Relaxed structures from a DFT study of these cases:
- an In vacancy near the interface of amorphous HfO2 on amorphous In3GaZn2O8
- an In vacancy with added H near the interface of amorphous HfO2 on amorphous In3GaZn2O8

They can include metastable forms and reference structures, such as a clean host or a free molecule. Learned potentials proposed many of the starting structures, and made any amorphous part.

A periodic cell (Ga10Hf40In29O160Zn20, charge -1), relaxed in HSE06:
259
Lattice="11 0 0 0 11 0 0 0 26.6804" pbc="T T T"
O 4.34 5.773 0.314
In 1.717 9.232 0.251
O 5.049 0.022 0.51
O 3.475 8.279 0.698
Ga 0.827 4.065 0.753
O 10.505 5.389 0.927
In 9.642 1.813 0.966
Zn 5.09 1.873 1.101
O 0.399 7.784 1.114
O 7.037 5.296 1.421
Zn 6.899 7.38 1.407
O 7.423 9.675 1.462
O 8.849 7.348 1.558
In 9.592 9.398 1.798
In 1.916 0.943 1.888
O 0.597 2.57 1.905
In 4.858 9.509 1.936
O 0.683 10.225 1.864
O 1.932 5.052 1.966
In 3.655 6.513 2.094
Zn 7.224 0.407 2.325
O 3.567 2.152 2.409
Zn 5.948 4.11 2.429
In 8.891 5.263 2.365
Ga 0.722 6.449 2.393
O 9.232 0.411 2.503
O 6.455 2.271 2.535
O 5.376 7.615 2.734
O 9.167 3.201 2.789
O 3.108 10.408 2.875
O 2.11 7.367 3.225
Zn 3.018 3.805 3.275
O 4.606 5.015 3.405
O 5.762 10.692 3.536
In 1.497 9.261 3.631
O 10.481 5.981 3.659
Zn 4.202 0.834 3.82
O 10.225 9.103 3.876
Zn 7.764 2.424 4.029
In 10.985 3.336 4.023
O 7.87 5.592 4.246
O 0.632 1.29 4.346
In 9.931 0.111 4.572
In 5.762 6.547 4.63
In 9.232 7.379 4.695
O 1.838 3.965 4.756
O 7.27 8.073 4.832
O 7.996 0.658 4.989
In 6.616 9.907 5.309
O 3.454 1.323 5.471
O 9.737 3.648 5.642
O 3.813 6.83 5.579
O 1.795 9.267 5.652
O 7.032 3.046 5.753
Ga 8.023 4.636 5.879
O 4.691 9.643 6.218
In 1.527 1.165 6.291
In 2.6 5.215 6.252
O 6.274 5.486 6.343
Ga 3.295 8.402 6.368
O 10.662 0.05 6.576
O 9.885 7.947 6.561
Ga 4.203 0.327 6.84
Zn 5.456 3.518 6.938
In 7.572 1.366 7.05
Zn 0.349 9.155 6.983
O 7.359 10.301 7.204
O 5.492 1.469 7.424
O 0.942 5.524 7.378
O 3.777 4.165 7.549
O 8.777 5.33 7.452
In 10.515 4.007 7.631
O 2.689 0.15 7.818
O 0.87 2.354 7.939
Ga 9.146 7.068 7.962
O 2.695 7.994 8.044
Zn 6.309 6.13 8.108
O 9.039 2.264 8.157
In 10.392 0.601 8.616
O 7.539 7.595 8.719
O 6.328 3.947 8.788
O 0.52 9.774 8.867
Zn 1.542 6.608 9.003
In 7.08 9.694 9.144
Zn 2.057 2.973 9.346
O 10.428 7.019 9.292
Zn 5.258 1.216 9.415
In 2.634 9.624 9.357
In 4.4 4.539 9.646
O 7.142 0.916 9.674
In 8.038 3.454 9.738
O 5.275 6.389 9.692
O 9.118 10.042 9.737
O 4.71 10.271 9.729
O 10.052 4.243 9.787
O 3.922 2.451 9.944
O 2.337 5.039 9.925
Ga 10.559 8.785 10.258
O 10.484 1.199 10.573
O 1.454 8.029 10.624
Ga 9.769 5.941 10.784
In 6.81 7.047 10.956
O 7.981 5.295 11.135
O 6.59 9.11 11.138
In 8.51 0.58 11.207
O 2.503 10.844 11.211
O 1.654 2.799 11.32
O 9.141 7.678 11.315
In 10.596 3.054 11.64
Ga 5.12 10.144 11.621
O 8.47 2.702 11.685
Zn 0.725 0.395 11.927
In 3.637 2.028 12.005
In 2.06 4.863 11.999
O 4.072 4.173 12.054
O 10.886 5.226 12.127
O 10.874 9.642 12.057
O 3.161 9.862 12.064
O 5.444 0.923 12.255
O 5.549 6.793 12.639
In 1.447 8.282 12.712
Zn 8.066 4.255 12.886
O 8.09 10.732 13.005
In 9.178 8.806 13.062
O 10.8 1.54 13.199
Ga 5.023 5.182 13.236
O 2.289 6.453 13.407
O 2.677 1.143 13.621
O 5.235 9.838 13.638
O 6.397 4.072 13.747
O 10.744 7.527 13.833
O 1.255 3.932 13.906
Zn 5.937 8.044 14.036
Hf 6.4 0.4 14.202
O 7.813 7.983 14.28
Zn 3.348 10.394 14.269
O 9.276 4.647 14.361
Hf 0.11 5.646 14.351
Zn 9.816 0.743 14.745
Hf 1.212 2.098 14.688
O 2.262 8.754 14.694
O 4.363 5.314 14.987
O 5.26 1.934 15.085
O 8.097 0.457 15.397
Hf 3.133 6.971 15.367
O 0.52 10.965 15.384
Zn 8.383 6.773 15.574
O 10.456 2.467 15.697
Hf 5.866 3.914 15.727
O 4.897 7.978 15.695
O 1.547 5.846 15.938
O 2.481 2.425 16.242
O 10.073 5.984 16.234
O 5.875 10.767 16.175
O 7.032 5.456 16.34
O 3.14 10.755 16.267
O 7.533 2.829 16.366
Hf 9.283 3.928 16.388
Hf 1.413 9.752 16.64
Hf 4.366 1.247 16.819
O 7.642 7.926 17.111
Hf 5.821 8.943 17.197
Hf 7.802 0.944 17.314
O 4.731 3.402 17.315
O 2.51 7.838 17.315
O 10.809 8.309 17.389
O 0.132 4.128 17.625
Hf 0.66 6.447 17.683
O 9.485 10.697 17.663
Hf 2.005 3.34 17.919
O 8.654 4.672 18.203
O 5.956 1.284 18.314
O 9.241 2.071 18.287
Hf 7.108 6.036 18.322
Hf 9.051 8.827 18.343
O 5.311 7.396 18.433
O 4.503 9.9 18.531
O 7.237 10.044 18.525
O 1.311 10.686 18.464
O 3.38 1.93 18.674
O 2.197 5.184 18.754
O 0.905 2.14 19.13
Hf 10.498 0.57 19.227
O 5.997 4.829 19.313
Hf 5.257 3.018 19.421
Hf 10.046 3.679 19.43
Hf 3.615 8.147 19.359
O 10.691 5.884 19.526
O 8.364 7.193 19.503
O 1.492 7.722 19.756
O 10.024 9.504 20.005
Hf 5.91 10.708 20.026
Hf 2.514 0.682 20.06
O 6.827 2.453 20.511
O 4.524 1.042 20.716
O 9.846 1.94 20.718
O 8.716 4.506 20.731
Hf 1.532 5.786 20.651
O 3.625 6.594 20.675
O 2.73 9.713 20.731
O 5.098 9.049 20.914
O 0.663 0.192 20.996
O 0.489 3.998 21.04
O 4.314 3.702 21.142
Hf 9.308 6.347 21.137
Hf 0.72 9.086 21.188
O 7.334 10.658 21.389
O 2.317 1.933 21.699
O 0.109 6.986 21.9
Hf 7.487 3.496 21.995
Hf 0.339 2.152 22.065
O 8.053 7.617 22.101
Hf 4.399 5.498 22.22
O 6.415 5.22 22.385
O 2.264 5.636 22.546
Hf 4.161 2.154 22.635
Hf 3.916 9.142 22.576
Hf 8.219 9.532 22.659
O 1.973 8.565 22.817
O 10.234 9.413 22.796
O 4.209 0.04 23.109
O 8.858 5.365 23.08
O 6.196 2.366 23.258
O 8.89 2.624 23.281
O 4.81 7.377 23.273
O 4.045 4.054 23.63
O 0.609 0.68 23.715
O 0.424 3.251 23.813
Hf 7.268 6.595 23.794
Hf 1.349 6.874 23.819
O 8.624 10.918 24.247
O 7.29 8.655 24.262
Hf 9.72 4.216 24.547
O 3.214 1.835 24.55
Hf 7.543 1.709 24.669
Hf 10.518 10.257 24.684
O 3.759 9.209 24.836
O 6.144 0.2 24.93
O 10.937 5.915 24.913
O 5.764 5.806 24.997
O 2.813 6.314 25.041
Hf 4.134 0.124 25.246
Hf 1.171 1.911 25.249
O 0.592 8.513 25.234
O 8.041 3.513 25.483
O 8.415 6.256 25.48
Hf 3.854 4.337 25.596
Hf 4.494 7.397 25.576
Hf 7.301 9.903 26.07
O 10.851 0.585 26.183
O 10.593 3.128 26.207
O 9.303 9.157 26.215
O 2.164 3.515 26.276
Zn 6.763 4.692 26.297
O 5.272 3.189 26.402
Hf 10.023 7.114 26.364
O 2.38 0.289 26.482
O 6.048 8.309 26.549
O 7.961 0.969 26.623

A periodic cell (Ga10Hf40In29O160Zn20, charge -2, net moment 1 μB), relaxed in HSE06:
259
Lattice="11 0 0 0 11 0 0 0 26.6804" pbc="T T T"
O 4.331 5.775 0.319
In 1.706 9.24 0.255
O 5.032 0.029 0.52
O 3.462 8.282 0.708
Ga 0.818 4.076 0.751
O 10.492 5.393 0.923
In 9.62 1.825 0.964
Zn 5.066 1.883 1.109
O 0.39 7.786 1.115
O 7.02 5.296 1.427
Zn 6.883 7.379 1.407
O 7.407 9.675 1.463
O 8.835 7.35 1.552
In 9.577 9.397 1.792
In 1.888 0.949 1.917
O 0.584 2.589 1.907
In 4.844 9.515 1.944
O 0.667 10.226 1.868
O 1.923 5.066 1.964
In 3.643 6.52 2.096
Zn 7.198 0.405 2.33
O 3.547 2.157 2.42
In 8.882 5.27 2.363
Ga 0.714 6.459 2.4
O 9.208 0.413 2.497
O 6.434 2.278 2.536
Zn 5.938 4.124 2.46
O 5.363 7.62 2.741
O 9.15 3.204 2.775
O 3.092 10.41 2.881
O 2.099 7.375 3.24
Zn 3.011 3.813 3.285
O 4.589 5.033 3.426
O 5.747 10.69 3.548
In 1.482 9.266 3.645
O 10.471 5.988 3.657
Zn 4.189 0.831 3.833
O 10.208 9.094 3.862
Zn 7.758 2.428 4.018
In 10.981 3.339 4.018
O 7.867 5.62 4.235
O 0.622 1.27 4.293
In 9.899 0.104 4.549
In 5.735 6.583 4.656
In 9.208 7.384 4.7
O 1.827 3.998 4.755
O 7.247 8.103 4.851
O 7.966 0.658 4.991
In 6.595 9.931 5.353
O 3.429 1.336 5.471
O 9.752 3.651 5.63
O 3.789 6.899 5.625
O 7.028 3.072 5.72
O 1.787 9.346 5.668
Ga 8.039 4.649 5.865
In 1.484 1.108 6.243
In 2.589 5.243 6.256
O 6.284 5.512 6.333
O 4.668 9.713 6.253
Ga 3.28 8.476 6.425
O 10.608 0.023 6.53
O 9.864 7.961 6.557
Ga 4.189 0.399 6.878
Zn 5.474 3.562 6.928
In 7.555 1.402 7.041
Zn 0.329 9.162 7.002
O 7.321 10.34 7.265
O 5.494 1.524 7.437
O 8.813 5.349 7.399
O 0.964 5.534 7.433
O 3.809 4.244 7.53
In 10.537 3.993 7.667
O 2.678 0.273 7.875
O 0.822 2.273 7.884
Ga 9.099 7.077 7.951
O 9.043 2.305 8.089
Zn 6.284 6.08 8.142
O 2.647 8.153 8.097
In 10.294 0.59 8.578
O 7.485 7.577 8.713
O 6.357 4.027 8.76
Zn 1.423 6.792 8.935
O 0.434 9.799 8.859
In 6.995 9.645 9.182
Zn 2.138 1.949 9.305
O 10.376 7.043 9.275
Zn 5.336 1.187 9.471
In 4.356 4.474 9.615
In 2.586 9.718 9.562
O 7.219 1.177 9.708
O 5.191 6.354 9.71
O 4.791 10.273 9.71
In 8.003 3.382 9.763
O 9.987 4.281 9.773
O 9.016 10.066 9.752
O 3.995 2.454 9.878
O 2.44 5.468 10.089
Ga 10.495 8.816 10.273
O 10.411 1.255 10.511
O 1.385 8.083 10.589
O 2.27 0.492 10.668
Ga 9.738 5.963 10.799
In 6.726 7.005 10.984
O 1.671 3.087 11.101
In 8.514 0.618 11.236
O 7.955 5.322 11.161
O 6.549 9.059 11.188
O 9.163 7.712 11.319
In 10.632 3.095 11.56
O 8.508 2.746 11.748
Ga 5.006 10.01 11.684
Zn 0.752 0.393 11.821
In 3.554 1.916 11.896
O 4.068 4.113 12.052
In 2.086 4.867 12.137
O 10.875 5.26 12.142
O 10.888 9.676 12.054
O 5.386 0.833 12.242
O 3.312 9.449 12.209
O 5.547 6.732 12.697
In 1.551 8.325 12.683
Zn 8.082 4.283 12.908
O 8.15 10.759 13.029
O 10.857 1.566 13.121
In 9.218 8.81 13.081
Ga 5.026 5.104 13.245
O 2.292 6.476 13.466
O 2.637 1.102 13.567
O 6.414 4.025 13.773
O 10.799 7.561 13.833
O 5.357 9.836 13.786
O 1.248 3.94 13.934
Zn 5.962 8.008 14.06
Zn 3.36 10.304 14.125
Hf 6.411 0.427 14.198
O 7.847 7.952 14.27
O 9.25 4.727 14.399
Hf 0.111 5.686 14.37
Zn 9.79 0.776 14.622
Hf 1.211 2.069 14.673
O 2.215 8.728 14.822
O 4.356 5.275 14.995
O 5.239 1.93 15.108
O 0.497 0.002 15.375
O 8.114 0.475 15.391
Hf 3.145 6.961 15.404
O 10.428 2.482 15.633
Zn 8.382 6.736 15.566
Hf 5.854 3.899 15.745
O 4.915 7.948 15.73
O 1.557 5.84 15.973
O 2.467 2.407 16.24
O 3.16 10.751 16.217
O 10.089 5.999 16.269
O 5.936 10.809 16.25
O 7.531 2.829 16.389
Hf 9.286 3.928 16.389
O 7.015 5.454 16.357
Hf 1.424 9.772 16.58
Hf 4.365 1.222 16.827
O 7.649 7.925 17.111
Hf 5.832 8.952 17.206
Hf 7.795 0.929 17.303
O 4.711 3.401 17.336
O 2.551 7.803 17.387
O 10.834 8.318 17.394
O 0.129 4.104 17.626
Hf 0.668 6.455 17.702
O 9.481 10.687 17.663
Hf 2.008 3.331 17.914
O 8.652 4.664 18.213
O 5.962 1.29 18.348
O 9.256 2.06 18.284
Hf 7.104 6.035 18.328
Hf 9.062 8.819 18.335
O 5.332 7.411 18.463
O 4.498 9.907 18.543
O 1.325 10.692 18.459
O 7.245 10.029 18.556
O 3.376 1.918 18.679
O 2.193 5.165 18.778
O 0.91 2.139 19.143
Hf 10.507 0.56 19.214
O 5.994 4.827 19.321
Hf 3.596 8.141 19.329
Hf 5.248 3.014 19.424
Hf 10.043 3.665 19.429
O 10.688 5.869 19.536
O 8.371 7.188 19.506
O 1.468 7.708 19.772
O 10.025 9.498 20.006
Hf 5.922 10.719 20.037
Hf 2.514 0.667 20.053
O 6.816 2.46 20.532
O 4.52 1.045 20.729
O 9.847 1.925 20.719
O 8.718 4.495 20.744
Hf 1.524 5.774 20.658
O 3.616 6.604 20.679
O 2.732 9.694 20.729
O 5.122 9.075 20.949
O 0.666 0.181 20.998
O 4.298 3.706 21.146
O 0.48 3.991 21.057
Hf 9.302 6.339 21.136
Hf 0.714 9.079 21.189
O 7.349 10.687 21.403
O 2.313 1.925 21.702
O 0.096 6.978 21.916
Hf 7.476 3.503 22.006
Hf 0.338 2.143 22.059
O 8.048 7.614 22.106
Hf 4.388 5.501 22.214
O 6.403 5.228 22.387
Hf 4.149 2.154 22.634
O 2.259 5.636 22.554
Hf 3.914 9.144 22.57
Hf 8.211 9.532 22.657
O 1.964 8.564 22.823
O 10.224 9.413 22.802
O 4.193 0.041 23.12
O 8.839 5.359 23.09
O 6.183 2.372 23.273
O 8.875 2.621 23.291
O 4.798 7.377 23.286
O 4.035 4.057 23.631
O 0.604 0.675 23.724
O 0.411 3.243 23.816
Hf 7.254 6.598 23.797
Hf 1.338 6.877 23.818
O 7.275 8.658 24.263
O 8.61 10.916 24.254
Hf 9.711 4.21 24.547
O 3.201 1.838 24.556
Hf 7.529 1.71 24.673
Hf 10.506 10.258 24.686
O 3.743 9.212 24.849
O 6.129 0.2 24.937
O 10.924 5.914 24.912
O 5.754 5.805 25.003
O 2.799 6.315 25.05
O 0.579 8.514 25.239
Hf 4.119 0.127 25.252
Hf 1.16 1.91 25.255
O 8.034 3.513 25.495
O 8.401 6.268 25.484
Hf 3.843 4.34 25.594
Hf 4.481 7.398 25.576
Hf 7.288 9.902 26.07
O 10.833 0.588 26.189
O 10.584 3.13 26.21
O 9.291 9.159 26.218
O 2.152 3.521 26.276
Zn 6.747 4.688 26.304
O 5.258 3.188 26.401
Hf 10.013 7.114 26.362
O 2.365 0.297 26.493
O 7.944 0.97 26.628
O 6.034 8.309 26.551

A periodic cell (Ga10Hf40In29O160Zn20, charge -3), relaxed in HSE06:
259
Lattice="11 0 0 0 11 0 0 0 26.6804" pbc="T T T"
O 4.339 5.772 0.313
In 1.713 9.239 0.253
O 5.041 0.026 0.512
Ga 0.82 4.077 0.747
O 3.469 8.28 0.7
O 10.492 5.393 0.913
In 9.621 1.825 0.965
Zn 5.085 1.88 1.112
O 0.397 7.784 1.107
O 7.027 5.293 1.424
Zn 6.887 7.375 1.404
O 8.837 7.353 1.537
O 7.408 9.684 1.463
In 9.579 9.399 1.791
In 1.892 0.949 1.919
O 0.59 2.586 1.898
O 1.93 5.07 1.947
In 4.852 9.515 1.941
O 0.671 10.225 1.858
In 3.651 6.517 2.092
Zn 7.21 0.398 2.37
O 3.558 2.152 2.414
In 8.891 5.274 2.361
Ga 0.722 6.459 2.395
O 9.217 0.413 2.498
O 6.452 2.278 2.533
Zn 5.959 4.123 2.479
O 5.369 7.619 2.732
O 9.159 3.205 2.76
O 3.096 10.407 2.867
O 2.107 7.378 3.226
Zn 3.022 3.808 3.278
O 4.595 5.033 3.417
O 10.476 5.999 3.647
In 1.482 9.268 3.637
O 5.744 10.687 3.55
Zn 4.184 0.822 3.841
O 10.21 9.093 3.851
Zn 7.781 2.435 4.026
In 10.984 3.328 4.02
O 7.876 5.62 4.223
O 0.631 1.265 4.292
In 9.908 0.097 4.563
O 1.82 4.013 4.72
In 5.736 6.593 4.66
In 9.215 7.383 4.707
O 7.255 8.112 4.825
O 7.969 0.657 4.981
In 6.603 9.932 5.362
O 3.422 1.336 5.469
O 9.744 3.637 5.62
O 3.787 6.915 5.6
O 1.791 9.354 5.647
O 7.026 3.073 5.71
Ga 8.04 4.65 5.862
In 2.557 5.269 6.233
O 4.674 9.714 6.243
In 1.482 1.109 6.267
O 6.303 5.522 6.319
Ga 3.28 8.484 6.416
O 10.615 0.023 6.531
O 9.88 7.977 6.547
Ga 4.185 0.397 6.88
Zn 5.472 3.567 6.927
In 7.542 1.412 7.05
Zn 0.367 9.146 7.02
O 7.321 10.35 7.265
O 5.484 1.528 7.432
O 8.823 5.359 7.387
O 0.92 5.563 7.377
O 3.799 4.255 7.455
In 10.541 4.002 7.682
O 2.669 0.24 7.853
O 0.822 2.276 7.912
Ga 9.136 7.085 7.949
O 9.04 2.307 8.082
Zn 6.343 6.058 8.147
O 2.595 8.168 8.064
In 10.274 0.594 8.584
O 6.338 4.028 8.741
O 7.518 7.594 8.683
O 0.404 9.815 8.856
Zn 1.5 6.72 9.009
In 6.979 9.63 9.179
O 10.394 7.033 9.283
Zn 2.08 2.013 9.402
Zn 5.304 1.232 9.478
In 2.56 9.724 9.534
In 4.232 4.567 9.556
O 7.196 1.213 9.712
O 5.24 6.38 9.675
O 4.799 10.288 9.695
In 7.971 3.385 9.77
O 9.964 4.268 9.78
O 8.991 10.075 9.757
O 3.964 2.5 9.881
O 2.425 5.425 10.051
Ga 10.496 8.819 10.28
O 10.388 1.256 10.52
O 1.362 8.141 10.597
O 2.279 0.461 10.669
Ga 9.731 5.963 10.787
In 6.706 6.998 10.994
In 8.49 0.618 11.234
O 1.629 2.947 11.249
O 7.948 5.326 11.166
O 6.53 9.054 11.192
O 9.158 7.716 11.316
In 10.598 3.087 11.597
Ga 4.988 10.016 11.663
Zn 0.752 0.408 11.818
O 8.482 2.747 11.766
In 3.542 1.94 11.92
In 2.064 4.898 11.982
O 4.03 4.083 12.11
O 10.85 5.257 12.141
O 10.866 9.697 12.072
O 5.371 0.825 12.249
O 3.33 9.426 12.246
O 5.533 6.718 12.713
In 1.546 8.326 12.68
Zn 8.067 4.3 12.909
O 8.11 10.752 13.02
In 9.212 8.814 13.078
O 10.83 1.54 13.153
Ga 4.989 5.092 13.254
O 2.266 6.457 13.463
O 2.642 1.082 13.596
O 6.406 4.037 13.784
O 10.796 7.563 13.831
O 5.362 9.835 13.818
O 1.244 3.948 13.921
Zn 5.957 8.004 14.059
Zn 3.364 10.295 14.129
Hf 6.413 0.421 14.184
Hf 0.135 5.68 14.342
O 7.844 7.953 14.273
O 9.251 4.728 14.398
Hf 1.217 2.097 14.643
Zn 9.807 0.765 14.662
O 2.209 8.725 14.837
O 4.359 5.273 15.022
O 5.245 1.933 15.115
O 8.119 0.466 15.393
Hf 3.139 6.946 15.387
O 0.498 10.993 15.407
Zn 8.398 6.729 15.551
O 10.441 2.485 15.654
Hf 5.859 3.899 15.745
O 4.908 7.943 15.737
O 1.567 5.827 15.979
O 2.467 2.401 16.238
O 3.173 10.74 16.244
O 10.1 5.996 16.264
O 5.946 10.816 16.27
O 7.538 2.828 16.394
Hf 9.294 3.931 16.38
O 7.026 5.453 16.357
Hf 1.433 9.766 16.581
Hf 4.368 1.224 16.823
O 7.651 7.924 17.111
Hf 5.833 8.949 17.2
Hf 7.792 0.925 17.3
O 4.71 3.401 17.343
O 2.555 7.786 17.402
O 10.835 8.309 17.404
O 0.132 4.108 17.635
Hf 0.667 6.444 17.694
O 9.481 10.682 17.668
Hf 2.009 3.324 17.907
O 8.658 4.661 18.214
O 9.254 2.051 18.298
Hf 7.109 6.033 18.322
Hf 9.064 8.815 18.336
O 5.962 1.29 18.356
O 5.338 7.407 18.466
O 1.327 10.682 18.478
O 4.504 9.895 18.558
O 7.248 10.024 18.565
O 3.376 1.917 18.683
O 2.197 5.157 18.785
O 0.908 2.135 19.142
Hf 10.508 0.555 19.217
O 6 4.825 19.321
Hf 3.593 8.131 19.313
Hf 5.248 3.013 19.421
Hf 10.044 3.658 19.426
O 10.691 5.867 19.541
O 8.374 7.183 19.507
O 1.468 7.705 19.784
O 10.024 9.492 20.014
Hf 5.931 10.718 20.039
Hf 2.517 0.66 20.051
O 6.817 2.463 20.535
O 4.524 1.045 20.732
O 9.85 1.919 20.726
O 8.723 4.492 20.745
Hf 1.526 5.77 20.655
O 3.622 6.604 20.678
O 2.743 9.688 20.733
O 0.672 0.177 21.004
O 5.147 9.083 20.973
O 4.3 3.707 21.145
O 0.482 3.987 21.06
Hf 9.307 6.337 21.133
Hf 0.719 9.077 21.189
O 7.366 10.7 21.401
O 2.317 1.924 21.701
O 0.096 6.975 21.924
Hf 7.478 3.506 22.005
Hf 0.343 2.142 22.058
O 8.053 7.615 22.104
Hf 4.391 5.502 22.21
O 6.405 5.231 22.384
Hf 4.151 2.154 22.629
O 2.263 5.635 22.553
Hf 3.92 9.146 22.567
Hf 8.215 9.534 22.652
O 1.967 8.564 22.826
O 10.227 9.412 22.805
O 4.193 0.044 23.12
O 8.84 5.359 23.089
O 6.184 2.375 23.273
O 8.877 2.623 23.291
O 4.799 7.374 23.289
O 4.039 4.059 23.63
O 0.608 0.674 23.725
O 0.413 3.242 23.816
Hf 7.258 6.601 23.795
Hf 1.341 6.877 23.814
O 8.614 10.919 24.248
O 7.277 8.662 24.259
Hf 9.714 4.212 24.546
O 3.203 1.842 24.554
Hf 7.532 1.712 24.67
Hf 10.507 10.259 24.686
O 3.75 9.214 24.849
O 6.133 0.201 24.93
O 10.928 5.914 24.909
O 5.76 5.804 25.001
O 2.802 6.315 25.05
Hf 4.122 0.13 25.25
O 0.581 8.515 25.238
Hf 1.162 1.909 25.255
O 8.035 3.516 25.492
O 8.405 6.272 25.478
Hf 3.846 4.337 25.591
Hf 4.485 7.398 25.572
Hf 7.289 9.909 26.07
O 10.835 0.589 26.187
O 10.585 3.129 26.207
O 9.292 9.164 26.215
O 2.153 3.523 26.27
Zn 6.744 4.683 26.305
O 5.26 3.18 26.393
Hf 10.017 7.118 26.359
O 2.369 0.298 26.489
O 6.041 8.308 26.548
O 7.951 0.972 26.618
